Relaxed structures from a DFT study of phenol adsorbed on a free monolayer of MoS2

They can include metastable forms and reference structures, such as a clean host or a free molecule. Learned potentials proposed many of the starting structures, and made any amorphous part.

A slab (C6H6Mo16OS32), relaxed in r2SCAN+rVV10 with the first atom held:
61
Lattice="12.6927 0 0 -6.3464 10.9922 0 0 0 24" pbc="T T F"
S 1.587 0.916 5
S 4.762 0.916 4.998
S 7.937 0.914 5.002
S 11.108 0.913 5.003
S 0.003 3.664 5.004
S 3.175 3.664 5.003
S 6.348 3.663 5.001
S 9.523 3.662 5.003
S -1.582 6.41 5.002
S 1.588 6.41 5.006
S 4.76 6.41 5.003
S 7.934 6.409 4.999
S -3.171 9.158 4.993
S 0.004 9.156 5.001
S 3.176 9.157 5.004
S 6.347 9.157 4.999
Mo 0.001 1.831 6.557
Mo 3.176 1.831 6.555
Mo 6.349 1.83 6.555
Mo 9.523 1.83 6.559
Mo -1.585 4.579 6.559
Mo 1.589 4.578 6.561
Mo 4.762 4.578 6.559
Mo 7.935 4.578 6.556
Mo -3.171 7.327 6.552
Mo 0.001 7.327 6.56
Mo 3.175 7.327 6.561
Mo 6.349 7.326 6.556
Mo -4.758 10.072 6.552
Mo -1.585 10.074 6.552
Mo 1.589 10.074 6.557
Mo 4.763 10.073 6.558
S 1.59 0.913 8.109
S 4.763 0.912 8.109
S 7.934 0.914 8.113
S 11.11 0.912 8.115
S 0.001 3.662 8.115
S 3.176 3.66 8.114
S 6.35 3.661 8.112
S 9.521 3.663 8.113
S -1.589 6.413 8.114
S 1.587 6.411 8.116
S 4.764 6.411 8.114
S 7.937 6.412 8.111
S -3.171 9.158 8.099
S -0.001 9.161 8.113
S 3.176 9.159 8.115
S 6.352 9.156 8.111
H 0.852 0.553 11.022
H 3.125 0.74 11.142
O -5.645 10.602 11.144
H 7.276 8.056 11.24
C -4.463 8.569 11.239
C -2.038 9.934 11.228
C -4.445 9.962 11.188
H -1.097 10.472 11.219
C -3.23 10.647 11.182
H -3.283 6.787 11.317
C -3.264 7.871 11.284
H -1.115 7.994 11.308
C -2.047 8.545 11.277

A slab (C6H6Mo16OS32), relaxed in r2SCAN+rVV10 with the first atom held:
61
Lattice="12.6927 0 0 -6.3464 10.9922 0 0 0 24" pbc="T T F"
S 1.587 0.916 5
S 4.765 0.914 4.997
S 7.938 0.913 5.003
S 11.108 0.914 5.004
S 0.002 3.663 5
S 3.177 3.664 4.994
S 6.351 3.663 4.999
S 9.523 3.662 5.002
S -1.583 6.412 5.004
S 1.591 6.413 5.003
S 4.763 6.413 5.002
S 7.936 6.412 5.003
S -3.169 9.159 5.002
S 0.005 9.159 5.004
S 3.177 9.158 5.007
S 6.348 9.159 5.004
Mo 0.002 1.832 6.557
Mo 3.179 1.832 6.551
Mo 6.35 1.831 6.555
Mo 9.523 1.831 6.56
Mo -1.583 4.58 6.557
Mo 1.591 4.578 6.554
Mo 4.763 4.578 6.553
Mo 7.936 4.579 6.556
Mo -3.17 7.328 6.559
Mo 0.004 7.327 6.559
Mo 3.177 7.326 6.561
Mo 6.349 7.327 6.559
Mo -4.756 10.075 6.555
Mo -1.583 10.076 6.556
Mo 1.59 10.075 6.561
Mo 4.763 10.075 6.561
S 1.591 0.917 8.107
S 4.764 0.918 8.109
S 7.934 0.916 8.114
S 11.11 0.916 8.115
S 0.005 3.665 8.112
S 3.179 3.661 8.1
S 6.348 3.663 8.111
S 9.523 3.664 8.113
S -1.583 6.411 8.114
S 1.59 6.407 8.116
S 4.764 6.406 8.115
S 7.936 6.41 8.114
S -3.169 9.162 8.114
S 0.002 9.16 8.115
S 3.176 9.158 8.117
S 6.351 9.159 8.114
H 2.275 0.367 10.991
O 3.174 0.694 11.108
H 1.005 2.259 11.146
C 3.147 2.054 11.169
H 5.286 2.132 11.203
C 4.373 2.716 11.218
C 1.958 2.78 11.185
C 4.399 4.102 11.284
C 1.999 4.168 11.251
H 5.355 4.613 11.316
H 1.071 4.727 11.259
C 3.217 4.837 11.299
H 3.245 5.918 11.346

A slab (C6H6Mo16OS32), relaxed in r2SCAN+rVV10 with the first atom held:
61
Lattice="12.6927 0 0 -6.3464 10.9922 0 0 0 24" pbc="T T F"
S 1.587 0.916 5
S 4.763 0.916 4.996
S 7.936 0.915 5.007
S 11.107 0.914 5.008
S 0.001 3.665 5.005
S 3.176 3.668 5.003
S 6.348 3.665 5.007
S 9.52 3.663 5.008
S -1.585 6.411 5.005
S 1.591 6.413 5.007
S 4.762 6.413 5.01
S 7.932 6.411 5.008
S -3.173 9.159 5.003
S 0.005 9.16 5.003
S 3.176 9.16 5.011
S 6.347 9.16 5.009
Mo 0.003 1.832 6.559
Mo 3.175 1.832 6.552
Mo 6.346 1.831 6.558
Mo 9.521 1.831 6.563
Mo -1.585 4.58 6.562
Mo 1.589 4.58 6.56
Mo 4.761 4.58 6.563
Mo 7.934 4.579 6.564
Mo -3.171 7.327 6.559
Mo 0.002 7.328 6.56
Mo 3.175 7.328 6.565
Mo 6.348 7.329 6.565
Mo -4.758 10.079 6.56
Mo -1.584 10.077 6.554
Mo 1.588 10.076 6.563
Mo 4.762 10.077 6.566
S 1.592 0.92 8.113
S 4.757 0.915 8.104
S 7.931 0.917 8.119
S 11.11 0.918 8.119
S 0.003 3.663 8.116
S 3.174 3.659 8.115
S 6.346 3.66 8.119
S 9.521 3.663 8.119
S -1.585 6.413 8.116
S 1.587 6.411 8.117
S 4.761 6.411 8.12
S 7.936 6.412 8.119
S -3.169 9.161 8.111
S -0.002 9.161 8.115
S 3.174 9.161 8.121
S 6.352 9.163 8.121
H -3.98 9.467 11.008
H -1.706 9.301 11.145
O -4.141 10.408 11.137
C 3.4 0.067 11.189
C 3.369 1.46 11.247
H 2.41 1.964 11.242
C -1.726 10.386 11.191
H 0.406 10.578 11.247
C 5.806 0.117 11.252
C 5.785 1.505 11.311
C 4.561 2.168 11.308
H 4.531 3.251 11.348
H 6.711 2.065 11.352

A slab (C6H6Mo16OS32), relaxed in r2SCAN+rVV10 with the first atom held:
61
Lattice="12.6927 0 0 -6.3464 10.9922 0 0 0 24" pbc="T T F"
S 1.587 0.916 5
S 4.763 0.92 4.994
S 7.937 0.918 5.002
S 11.107 0.918 5.004
S 0.003 3.668 5.002
S 3.175 3.67 4.997
S 6.35 3.67 4.998
S 9.523 3.667 5.003
S -1.583 6.416 5.004
S 1.59 6.417 5.004
S 4.761 6.418 5.004
S 7.935 6.417 5.003
S -3.171 9.163 5.001
S 0.005 9.164 5.003
S 3.175 9.164 5.007
S 6.347 9.163 5.005
Mo 0.002 1.836 6.556
Mo 3.177 1.837 6.551
Mo 6.348 1.836 6.552
Mo 9.521 1.836 6.559
Mo -1.583 4.583 6.559
Mo 1.59 4.583 6.557
Mo 4.762 4.583 6.555
Mo 7.936 4.584 6.556
Mo -3.17 7.332 6.557
Mo 0.003 7.333 6.559
Mo 3.175 7.332 6.561
Mo 6.349 7.331 6.56
Mo -4.757 10.078 6.557
Mo -1.584 10.082 6.554
Mo 1.588 10.081 6.561
Mo 4.762 10.08 6.561
S 1.591 0.919 8.108
S 4.762 0.923 8.101
S 7.931 0.923 8.115
S 11.109 0.921 8.115
S 0.005 3.667 8.114
S 3.178 3.666 8.109
S 6.348 3.667 8.11
S 9.521 3.668 8.114
S -1.584 6.416 8.114
S 1.589 6.414 8.115
S 4.762 6.412 8.115
S 7.936 6.415 8.114
S -3.168 9.165 8.112
S -0.001 9.167 8.116
S 3.174 9.164 8.117
S 6.35 9.163 8.116
H 1.479 1.726 11.008
O 2.196 2.361 11.121
C 3.451 0.298 11.197
C 3.379 1.69 11.178
C 4.546 2.453 11.218
H 4.467 3.534 11.202
H -3.806 10.7 11.164
C 5.861 0.426 11.299
C 5.777 1.816 11.28
H 6.682 2.414 11.307
H -1.605 9.583 11.27
C -1.654 10.666 11.259
H 0.479 10.929 11.344
